Relaxed crystal structures

BaCuF5 (C2/c), relaxed in r2SCAN:
{"group": "C2/c", "cell": {"a": 7.383, "b": 7.358, "c": 7.459, "beta": 93.32}, "sites": [["Ba", "4e", 0, 0.5494, 0.25], ["Cu", "4a", 0, 0, 0], ["F", "4e", 0, 0.9312, 0.25], ["F", "8f", 0.0589, 0.2417, 0.0565], ["F", "8f", 0.2469, 0.9455, -0.0001]]}

BaCu2PdO4 (P4/mmm), relaxed in r2SCAN:
{"group": "P4/mmm", "cell": {"a": 5.556, "c": 4.015}, "sites": [["Ba", "1d", 0.5, 0.5, 0.5], ["Pd", "1a", 0, 0, 0], ["Cu", "2f", 0, 0.5, 0], ["O", "4j", 0.2546, 0.2546, 0]]}

Ba2Cu3O4Cl2 (I4/mmm), relaxed in HSE06:
{"group": "I4/mmm", "cell": {"a": 5.509, "c": 14.169}, "sites": [["Ba", "4e", 0, 0, 0.3637], ["Cu", "4c", 0, 0.5, 0], ["Cu", "2a", 0, 0, 0], ["O", "8h", 0.2479, 0.2479, 0], ["Cl", "4d", 0, 0.5, 0.25]]}

Ba3Cu2Mn4S8 (C2/m), relaxed in r2SCAN:
{"group": "C2/m", "cell": {"a": 7.816, "b": 7.75, "c": 13.088, "beta": 90.32}, "sites": [["Ba", "2a", 0, 0, 0], ["Ba", "4f", 0.25, 0.25, 0.5], ["Cu", "4i", 0.2439, 0, 0.2488], ["Mn", "8j", -0.0002, 0.2577, 0.2476], ["S", "8j", 0.2476, 0.2457, 0.1478], ["S", "4i", 0.0045, 0, 0.3622], ["S", "4i", 0.492, 0, 0.3655]]}

BaCu2O3 (C2/c), relaxed in r2SCAN:
{"group": "C2/c", "cell": {"a": 8.999, "b": 9.268, "c": 6.629, "beta": 139.89}, "sites": [["Ba", "4e", 0, 0.3823, 0.25], ["Cu", "4a", 0, 0, 0], ["Cu", "4c", 0.25, 0.25, 0], ["O", "4e", 0, 0.0942, 0.25], ["O", "8f", 0.7364, 0.1018, 0.6576]]}

BaCuCoO3 (C2/c), relaxed in r2SCAN:
{"group": "C2/c", "cell": {"a": 9.116, "b": 9.069, "c": 6.732, "beta": 140.23}, "sites": [["Ba", "4e", 0, 0.3841, 0.25], ["Co", "4a", 0, 0, 0], ["Cu", "4c", 0.25, 0.25, 0], ["O", "4e", 0, 0.0888, 0.25], ["O", "8f", 0.7392, 0.103, 0.6682]]}

BaCuNiO3 (P-1), relaxed in r2SCAN:
{"group": "P-1", "cell": {"a": 5.909, "b": 6.057, "c": 6.424, "alpha": 64.64, "beta": 63.38, "gamma": 64.01}, "sites": [["Ba", "2i", 0.3754, 0.3794, 0.3613], ["Cu", "1a", 0, 0, 0], ["Cu", "1d", 0.5, 0, 0], ["Ni", "1b", 0, 0, 0.5], ["Ni", "1c", 0, 0.5, 0], ["O", "2i", 0.0452, 0.6558, 0.6789], ["O", "2i", 0.1888, 0.6764, 0.0019], ["O", "2i", 0.3525, 0.9128, 0.3247]]}

BaCuMnO3 (C2/c), relaxed in r2SCAN:
{"group": "C2/c", "cell": {"a": 9.085, "b": 9.13, "c": 6.725, "beta": 138.53}, "sites": [["Ba", "4e", 0, 0.3851, 0.25], ["Mn", "4a", 0, 0, 0], ["Cu", "4c", 0.25, 0.25, 0], ["O", "4e", 0, 0.0976, 0.25], ["O", "8f", 0.7381, 0.1008, 0.6626]]}

BaCuFeO3 (C2/c), relaxed in r2SCAN:
{"group": "C2/c", "cell": {"a": 8.794, "b": 9.003, "c": 5.884, "beta": 129.48}, "sites": [["Ba", "4e", 0, 0.3651, 0.25], ["Cu", "4a", 0, 0, 0], ["Fe", "4c", 0.25, 0.25, 0], ["O", "4e", 0, 0.6643, 0.25], ["O", "8f", 0.1822, 0.1464, 0.1914]]}

BaCu2O2F2 (I41), relaxed in r2SCAN:
{"group": "I4_1", "cell": {"a": 6.261, "c": 10.137}, "sites": [["Ba", "4a", 0, 0, 0.5], ["Cu", "8b", 0.0179, 0.2342, 0.1338], ["O", "8b", 0.2633, 0.1405, 0.0502], ["F", "8b", 0.147, 0.7403, 0.958]]}
